Relaxed structures: amorphous Zr58Si25Nb17 oxide

A learned potential made each cell by melting and quenching, and DFT then relaxed it at 0 K.

A cell of the glass, with its volume free (Nb6O69Si8Zr19), relaxed in r2SCAN+rVV10:
102
Lattice="10.7324 0 0 0 10.7324 0 0 0 10.7324" pbc="T T T"
Zr 8.865 0.199 0.048
O 2.066 9.697 0.024
O 6.498 0.477 0.172
O 8.059 4.697 0.228
O 9.722 2.206 0.32
O 3.578 6.856 0.346
O 10.577 5.381 0.401
O 1.893 3.67 0.801
O 10.259 9.824 1.041
Si 9.103 5.592 1.113
Zr 1.937 5.791 1.057
O 4.127 0.542 1.428
O 6.202 6.402 1.467
O 8.838 7.157 1.481
Si 5.741 0.268 1.609
Zr 0.472 2.426 1.593
O 5.573 3.999 1.658
O 8.318 0.429 1.962
O 6.071 9.482 2.062
O 1.474 7.387 2.295
Zr 10.287 8.448 2.438
O 3.307 5.084 2.45
O 1.555 0.927 2.585
O 9.203 4.875 2.576
O 6.178 1.396 2.724
Si 3.174 0.598 2.758
Nb 5.182 5.332 2.931
Zr 6.769 7.828 2.877
O 0.915 4.458 3.05
O 9.976 2.093 3.181
O 4.641 7.282 3.273
Nb 8.177 1.411 3.497
O 3.308 9.879 3.454
O 3.635 1.922 3.628
O 8.509 8.743 3.594
Si 10.317 5.159 3.721
Zr 2.758 7.963 3.779
O 0.584 9.251 4.016
O 7.465 3.111 4.095
O 6.8 5.857 4.082
O 10.498 6.714 4.155
Zr 2.625 3.894 4.319
O 4.753 4.118 4.401
Zr 0.527 0.652 4.646
Zr 5.532 2.208 4.621
O 9.262 0.304 4.696
O 2.794 5.929 4.729
O 1.1 2.606 4.915
O 6.235 8.624 4.89
O 6.877 0.62 4.977
O 9.787 4.446 5.087
Zr 7.996 9.629 5.464
Zr 7.707 4.569 5.64
O 2.237 0.387 5.674
O 2.194 7.983 5.772
Zr 0.177 7.909 5.965
O 4.212 2.089 6.175
O 8.841 7.871 6.208
Si 5.426 8.631 6.278
O 6.394 3.273 6.389
O 2.189 4.187 6.38
O 4.37 9.799 6.385
O 0.154 9.898 6.436
Zr 0.205 3.524 6.666
Zr 2.774 6.12 6.728
O 4.787 7.21 6.705
O 10.515 1.526 6.869
Nb 3.381 0.559 7.031
O 7.114 6.046 7.016
O 0.648 6.053 7.094
O 8.923 3.829 7.31
O 6.597 8.906 7.388
O 8.601 10.312 7.38
Si 10.121 0.101 7.538
O 4.522 4.996 7.468
Si 5.653 6.147 7.684
Zr 5.079 2.998 8.001
O 5.233 0.963 8.203
O 2.912 2.284 8.2
Zr 8.392 7.803 8.226
O 10.438 8.064 8.226
O 2.694 7.537 8.352
O 2.322 10.53 8.431
O 0.335 3.528 8.773
O 10.61 0.003 9.147
O 6.677 3.689 9.134
O 9.14 6.104 9.066
Nb 0.297 6.384 9.107
Zr 6.314 10.3 9.091
O 8.202 1.408 9.161
O 5.902 6.525 9.222
Zr 8.75 3.289 9.288
O 1.994 5.249 9.45
Nb 2.253 3.34 9.632
O 4.748 9.203 9.637
O 8.031 9.233 9.717
Si 1.441 0.072 9.767
O 4.173 3.782 9.859
Nb 3.127 8.271 9.963
O 1.088 7.407 10.439
O 1.564 1.532 10.464
Zr 5.967 4.946 10.668

A cell of the glass, with its volume free (Nb6O69Si8Zr19), relaxed in r2SCAN+rVV10:
102
Lattice="10.8443 0 0 0 10.8443 0 0 0 10.8443" pbc="T T T"
O 0.404 1.546 0.132
O 2.683 5.877 0.201
Zr 7.146 7.034 0.167
O 4.881 1.05 0.272
O 8.751 2.971 0.306
O 3.494 8.383 0.273
Zr 6.624 2.204 0.501
O 7.995 0.464 0.703
Zr 2.554 1.788 0.73
O 8.934 6.123 0.748
Zr 4.615 9.939 1.046
O 6.458 4.162 1.275
O 0.188 4.717 1.271
O 2.62 10.682 1.395
Zr 9.605 1.513 1.57
O 1.344 7.445 1.68
Zr 7.963 9.5 1.869
Zr 3.387 6.987 1.971
O 7.027 7.759 1.989
Nb 0.935 9.546 2
O 0.174 0.295 2.318
O 4.006 2.627 2.277
Zr 10.252 6.571 2.347
O 9.942 8.606 2.308
O 4.345 5.289 2.418
O 1.673 2.786 2.505
O 6.121 10.331 2.511
O 6.618 2.1 2.619
Si 0.435 3.836 2.636
O 4.158 8.785 2.71
Nb 5.508 3.899 2.809
O 9.939 2.985 2.853
O 8.712 0.151 3.175
O 8.764 5.904 3.424
O 0.725 5.084 3.622
O 1.577 9.313 3.709
O 3.788 0.474 3.979
Nb 3.054 2.287 4.035
O 3.045 7.072 3.985
Zr 5.931 0.716 4.092
O 6.372 4.841 4.333
O 5.031 2.625 4.604
Si 7.909 5.351 4.648
Zr 3.363 9.159 4.612
Si 8.952 0.227 4.81
O 1.523 1.629 4.91
O 3.053 4.026 4.936
O 0.328 7.176 5.034
O 9.705 1.6 5.16
O 8.637 4.032 5.235
Zr 1.929 5.906 5.173
O 7.426 0.396 5.34
O 9.84 9.86 5.37
O 5.106 9.953 5.645
O 7.788 6.567 5.745
Si 9.519 2.923 6.008
O 2.035 10.203 6.037
Zr 4.857 4.114 6.224
Zr 0.368 8.723 6.236
O 4.219 6.044 6.296
O 2.557 7.871 6.31
Si 1.809 0.931 6.381
O 0.162 3.474 6.372
O 3.154 1.688 6.895
O 1.529 5.524 7.132
O 5.834 2.487 7.193
Si 5.524 9.768 7.227
O 6.623 4.884 7.277
O 9.774 5.419 7.344
Si 3.727 7.24 7.268
O 8.735 2.649 7.413
O 9.626 7.926 7.434
O 0.653 0.94 7.512
Si 0.333 4.577 7.561
Nb 8.15 6.208 7.572
O 4.884 8.301 7.589
O 7.089 9.663 7.64
O 3.903 3.982 7.981
O 4.993 0.043 8.289
Nb 7.164 3.182 8.335
O 0.878 8.917 8.429
Zr 4.135 1.875 8.695
O 3.206 6.737 8.722
O 7.927 7.411 9.035
O 0.269 4.031 9.067
O 9.524 10.346 9.073
O 8.114 4.798 9.184
Nb 9.897 8.362 9.278
Zr 0.669 0.212 9.367
O 7.256 1.494 9.363
Zr 7.466 10.329 9.473
O 2.583 0.787 9.62
O 5.714 3.35 9.746
Zr 4.041 4.981 9.805
O 10.799 6.793 9.898
Zr 1.905 7.572 10.158
O 3.233 3.156 10.331
Zr 9.765 4.568 10.48
O 5.47 6.17 10.488
O 6.213 9.25 10.739
O 8.649 8.799 10.818
O 0.667 9.332 10.776

A cell of the glass, with its volume free (Nb4O66Si9Zr19), relaxed in r2SCAN+rVV10:
98
Lattice="10.8429 0 0 0 10.8429 0 0 0 10.8429" pbc="T T T"
Nb 6.39 1.314 0.414
O 8.239 2.085 0.407
O 5.793 8.899 0.452
O 5.848 3.207 0.633
O 6.396 5.882 0.658
O 0.188 8.428 0.897
O 2.601 10.249 0.972
O 3.247 2.385 1.128
Zr 7.668 4.271 1.062
O 9.876 0.015 1.301
O 3.568 7.855 1.316
Nb 4.384 6.018 1.415
O 9.659 3.785 1.612
Zr 7.229 7.556 1.634
Si 10.189 9.378 1.942
O 5.626 0.955 1.998
O 2.613 5.648 2.062
Nb 9.808 1.955 2.164
O 8.424 5.952 2.209
O 8.754 8.737 2.311
O 0.682 1.912 2.606
Zr 4.47 2.689 2.655
O 7.277 3.439 2.769
O 4.819 4.71 2.849
O 5.681 7.033 2.835
Zr 2.565 9.171 2.803
O 0.425 9.53 3.162
O 8.377 0.85 3.303
O 0.677 4.808 3.49
Si 1.916 5.842 3.493
O 2.901 0.066 3.717
Zr 9.435 5.034 3.729
O 1.558 7.426 3.673
O 9.629 2.861 3.977
O 2.966 2.866 4.067
O 4.193 8.601 4.115
O 6.656 9.896 4.123
Si 8.151 10.503 4.42
O 5.508 2.338 4.575
Zr 7.548 2.632 4.599
Zr 0.91 2.916 4.649
O 2.962 5.496 4.705
Zr 4.815 6.334 4.665
O 10.037 6.6 4.865
Si 5.487 9.135 4.942
O 9.297 9.523 4.894
O 7.934 4.652 5.095
Zr 0.151 8.446 5.114
Si 2.259 0.186 5.226
O 0.902 1.075 5.275
O 6.168 7.727 5.516
O 1.781 9.532 5.631
O 7.937 0.702 5.699
Zr 4.062 3.163 5.83
O 10.596 4.125 5.819
O 5.394 4.807 5.914
O 3.37 0.91 6.195
O 5.102 9.807 6.394
O 2.083 3.257 6.561
O 3.937 7.122 6.583
O 1.128 7.183 6.68
O 7.655 2.796 6.761
Zr 10.503 5.761 6.813
O 9.508 7.859 7.106
Zr 7.072 4.71 7.205
Si 7.841 1.249 7.258
O 4.67 2.537 7.644
Zr 5.462 8.072 7.599
Zr 4.54 0.502 7.891
O 6.537 0.713 7.935
O 8.871 5.42 7.98
O 6.748 6.589 8.004
Zr 2.581 6.709 8.017
Si 2.157 3.835 8.077
O 3.521 4.791 8.095
O 9.149 1.113 8.159
O 1.069 5.036 8.252
O 7.384 8.959 8.363
Nb 8.575 7.371 8.574
O 6.482 4.038 8.99
O 4.154 7.478 9.098
O 5.283 9.652 9.117
O 2.489 2.79 9.265
O 2.997 10.752 9.262
O 10.406 9.647 9.538
Zr 4.694 3.533 9.609
O 10.214 7.019 9.6
O 1.796 8.059 9.629
Zr 9.573 0.542 10.014
O 4.972 1.4 9.992
Si 6.788 9.255 9.965
Si 0.252 8.285 10.118
Zr 3.681 9.034 10.42
O 7.495 10.682 10.416
O 7.895 8.032 10.456
O 0.293 1.605 10.588
Zr 2.241 1.218 10.742
O 4.014 5.121 10.706

A cell of the glass, with its volume free (Nb6O69Si8Zr19), relaxed in r2SCAN+rVV10:
102
Lattice="10.897 0 0 0 10.897 0 0 0 10.897" pbc="T T T"
O 3.752 2.7 0.098
O 7.192 1.487 0.228
Si 0.756 6.484 0.151
O 5.982 9.935 0.308
O 1.268 0.955 0.67
O 9.466 3.267 0.661
O 0.433 8.013 0.751
Zr 10.803 10.302 0.996
Zr 5.372 2.276 1.161
Nb 3.927 6.34 1.173
Nb 7.512 10.716 1.153
Zr 3.991 9.452 1.321
O 5.903 5.909 1.416
O 3.858 0.62 1.587
O 0.583 5.664 1.569
O 9.38 0.759 1.724
O 3.136 4.813 1.744
O 2.804 7.776 1.834
Si 2.295 0.987 1.941
O 6.297 0.847 2.432
Nb 9.181 2.739 2.431
O 1.764 10.433 2.59
O 5.263 3.447 2.667
O 7.984 4.147 2.704
Zr 0.636 7.462 2.793
O 7.683 9.763 2.794
O 2.225 2.263 2.878
Zr 1.637 4.191 2.929
O 5.077 8.985 2.924
O 10.393 9.233 2.897
O 10.665 3.367 3.209
O 4.509 6.504 3.324
Zr 6.321 4.935 3.428
O 6.986 7.014 3.651
O 9.791 6.874 3.88
O 1.235 5.904 3.985
Si 5.592 7.839 3.972
O 8.147 1.811 4.064
Zr 8.615 8.661 4.224
Zr 6.449 0.119 4.347
O 1.891 8.279 4.305
O 10.585 0.813 4.629
O 2.991 4.476 4.627
Zr 0.963 10.15 4.605
O 4.513 10.827 4.772
Zr 2.977 6.621 4.868
O 6.559 8.959 5.003
Si 9.119 1.11 5.194
O 6.423 4.368 5.337
Si 9.665 6.277 5.406
O 8.29 10.595 5.356
O 4.855 7.413 5.461
O 10.294 9.001 5.464
O 2.201 0.369 5.589
O 9.299 4.755 5.585
O 8.424 7.294 5.883
O 3.75 2.46 6.245
Nb 3.854 0.505 6.427
O 6.038 1.024 6.36
Nb 2.619 3.876 6.435
O 9.124 2.126 6.482
O 0.98 3.127 6.533
O 10.849 6.717 6.475
Zr 7.816 3.909 6.663
O 2.858 5.937 6.763
Zr 6.504 7.478 6.797
Si 10.783 8.343 6.887
O 1.308 9.098 7.004
O 7.29 5.766 7.521
O 10.165 10.714 7.456
O 4.13 9.867 7.6
Zr 10.87 1.705 7.82
Si 6.118 1.338 7.965
O 2.016 0.726 8.089
O 6.936 2.708 8.224
O 4.989 7.382 8.244
O 9.78 8.238 8.189
O 7.215 8.607 8.312
O 4.559 1.434 8.418
O 3.084 4.075 8.383
O 9.043 4.259 8.546
O 6.774 0.049 8.724
Zr 3.398 6.208 8.787
Zr 8.935 6.286 8.849
Nb 2.002 9.735 8.835
Zr 8.81 10.147 8.761
O 2.347 7.905 8.92
O 9.281 1.286 9.244
O 0.823 2.672 9.305
Zr 5.273 9.212 9.256
Zr 2.77 2.288 9.395
O 10.615 6.128 9.892
O 0.486 9.988 9.856
Zr 8.352 2.9 9.963
O 3.411 10.118 10.122
O 4.777 5.511 10.215
O 7.549 6.219 10.252
O 2.312 6.136 10.619
Si 6.295 5.378 10.822
O 6.611 3.802 10.874
O 4.57 7.964 10.887
O 8.871 9.844 10.862

A cell of the glass, with its volume free (Nb6O69Si8Zr19), relaxed in r2SCAN+rVV10:
102
Lattice="10.8941 0 0 0 10.8941 0 0 0 10.8941" pbc="T T T"
O 9.706 8.946 0.354
O 2.426 2.203 0.506
Nb 4.667 2.213 0.452
Zr 9.773 1.856 0.62
O 2.004 10.675 0.635
O 0.268 3.479 1.093
Zr 9.513 4.873 1.111
Si 2.043 9.088 1.104
O 7.383 5.051 1.254
O 2.655 5.255 1.448
O 5.065 6.509 1.398
O 10.85 6.453 1.373
Si 2.276 1.055 1.65
O 6.15 1.512 1.722
O 3.465 8.906 1.8
Si 9.95 9.575 1.807
O 9.657 0.237 1.879
O 4.829 3.788 1.912
Si 4.143 5.268 2.023
O 8.82 3.003 2.098
O 0.685 9.11 2.103
O 3.807 1.03 2.154
Zr 6.885 3.35 2.341
O 1.176 1.213 2.784
Zr 4.62 7.881 3.078
O 9.345 8.742 3.094
Zr 0.136 7.228 3.196
O 5.776 9.504 3.207
O 9.18 5.824 3.281
Zr 5.433 0.549 3.495
O 2.141 7.49 3.467
O 4.188 5.677 3.625
O 6.888 7.407 3.721
O 6.699 4.825 3.827
Si 7.717 6.054 3.991
O 6.238 2.437 4.169
O 0.737 5.313 4.201
Nb 0.45 0.965 4.585
O 7.191 0.192 4.66
Zr 7.731 9.174 4.657
O 9.554 1.172 4.835
O 4.226 0.238 5.094
O 4.253 7.825 5.172
O 0.856 10.176 5.188
O 9.23 3.637 5.335
Zr 5.051 4.383 5.278
Zr 2.25 6.668 5.253
O 0.055 7.263 5.35
O 3.874 2.735 5.512
Nb 10.203 5.173 5.497
O 8.269 6.136 5.541
Zr 7.783 2.011 5.61
O 1.238 2.233 5.596
O 9.178 9.196 5.92
O 3.167 5.085 5.977
Si 4.221 1.313 6.289
O 6.733 3.845 6.275
O 5.743 6.112 6.389
O 6.54 8.69 6.43
Si 5.231 7.688 6.481
O 2.092 8.015 6.749
Zr 0.095 8.926 6.708
O 0.629 4.65 6.822
O 5.687 1.492 6.955
Zr 2.311 3.422 6.97
O 8.109 1.125 7.421
O 3.008 1.305 7.404
Nb 7.498 5.367 7.359
O 9.465 5.662 7.449
O 10.264 2.288 7.825
O 4.232 3.839 7.839
O 4.589 7.968 7.935
O 0.378 10.663 7.856
O 7.973 3.909 8.393
O 7.367 6.973 8.419
O 0.4 7.921 8.536
Nb 9.745 0.664 8.554
Zr 10.149 4.118 8.635
Nb 7.08 8.944 8.65
O 8.798 9.586 8.581
Zr 2.631 7.931 8.706
Zr 6.6 1.558 8.82
O 1.619 3.168 8.936
O 6.162 10.527 8.874
Si 4.262 4.792 9.124
O 2.742 9.862 9.057
O 3.06 5.9 9.221
Zr 2.19 0.791 9.28
O 5.755 5.366 9.321
O 4.242 1.146 9.9
O 0.318 5.367 9.936
O 8.456 1.091 10.004
O 0.156 1.031 10.081
Zr 10.571 7.393 10.314
O 9.284 3.56 10.42
O 3.901 3.878 10.438
O 6.723 8.386 10.43
O 6.233 2.736 10.456
O 8.831 6.308 10.544
Zr 6.795 6.402 10.684
Zr 1.791 4.235 10.845
O 1.722 8.061 10.793

A cell of the glass, with its volume free (Nb6O69Si8Zr19), relaxed in r2SCAN+rVV10:
102
Lattice="11.0904 0 0 0 11.0904 0 0 0 11.0904" pbc="T T T"
O 2.181 2.64 0.044
O 9.423 5.239 0.11
Zr 4.164 2.037 0.235
O 1.257 10.617 0.317
O 1.544 8.208 0.423
O 1.056 5.707 0.475
Nb 2.963 9.594 0.533
Zr 10.814 9.12 0.58
Zr 0.602 1.429 0.756
Zr 5.052 6.441 0.825
O 6.628 7.803 0.909
O 8.85 8.515 0.906
O 10.919 3.457 0.97
O 9.646 1.283 1.078
O 3.728 0.146 1.247
Zr 8.83 3.215 1.209
O 3.785 8.008 1.439
Zr 1.988 6.707 1.883
O 3.599 5.408 1.985
Si 7.571 8.499 2.113
O 6.14 5.479 2.308
O 10.62 10.32 2.275
O 4.403 2.374 2.396
O 0.11 7.709 2.412
O 7.645 10.11 2.409
O 1.678 1.706 2.48
O 7.805 2.206 2.631
Zr 8.939 0.429 2.845
O 8.859 4.561 2.788
O 8.399 7.25 2.945
O 2.138 9.955 2.963
O 0.797 5.111 3.099
Zr 3.299 0.463 3.248
Zr 4.75 4.154 3.212
Zr 10.147 6.095 3.306
O 6.342 8.293 3.432
Zr 0.955 3.128 3.729
O 10.247 2.353 3.781
Zr 0.377 9.28 3.879
O 4.95 10.632 4.028
Zr 7.007 6.105 4.091
O 2.473 7.387 4.071
O 6.527 4.077 4.407
Zr 8.37 3.143 4.451
O 3.152 3.896 4.482
Si 5.893 9.435 4.546
O 4.937 6.08 4.607
O 9.648 10.246 4.583
O 8.042 1.043 4.731
O 2.21 1.362 4.888
O 10.636 7.432 4.887
O 9.012 5.407 5.007
Nb 3.628 7.126 5.442
O 7.164 9.837 5.535
O 5.051 8.519 5.621
O 1.231 9.888 5.563
Si 8.481 10.822 5.593
O 0.891 3.826 5.655
Si 2.448 4.099 5.938
O 7.495 7.133 5.969
Nb 9.419 6.96 6.3
Si 2.234 1.344 6.495
O 8.376 3.05 6.502
O 2.751 5.607 6.459
O 2.907 2.826 6.933
O 2.856 8.299 6.913
Si 2.056 9.694 6.918
O 8.961 0.17 7.044
O 3.05 11.06 7.024
O 9.779 8.657 7.107
O 0.878 1.402 7.382
Zr 6.316 7.962 7.526
O 6.163 1.175 7.559
O 4.806 6.658 7.56
O 10.284 6.286 7.748
Nb 7.587 2.278 7.964
O 0.964 9.742 8.126
O 5.771 9.579 8.318
Zr 10.437 0.335 8.494
Nb 3.168 6.334 8.608
Nb 10.905 8.079 8.631
O 6.573 3.77 8.677
O 1.452 7.183 8.749
Zr 4.858 0.195 8.832
O 7.797 7.49 8.835
O 2.887 4.589 8.91
O 8.894 1.635 9.088
Zr 1.747 2.816 9.102
O 3.412 1.586 9.297
O 0.274 4.172 9.536
O 10.244 9.805 9.728
O 0.317 1.455 9.829
O 3.648 9.793 9.987
Si 6.349 4.124 10.243
O 3.974 6.748 10.187
O 10.306 7.428 10.272
O 5.616 0.961 10.449
O 6.61 5.704 10.555
Zr 8.26 6.985 10.674
O 4.895 3.928 10.945
O 7.388 3.201 11.023
Si 11.013 4.736 10.988
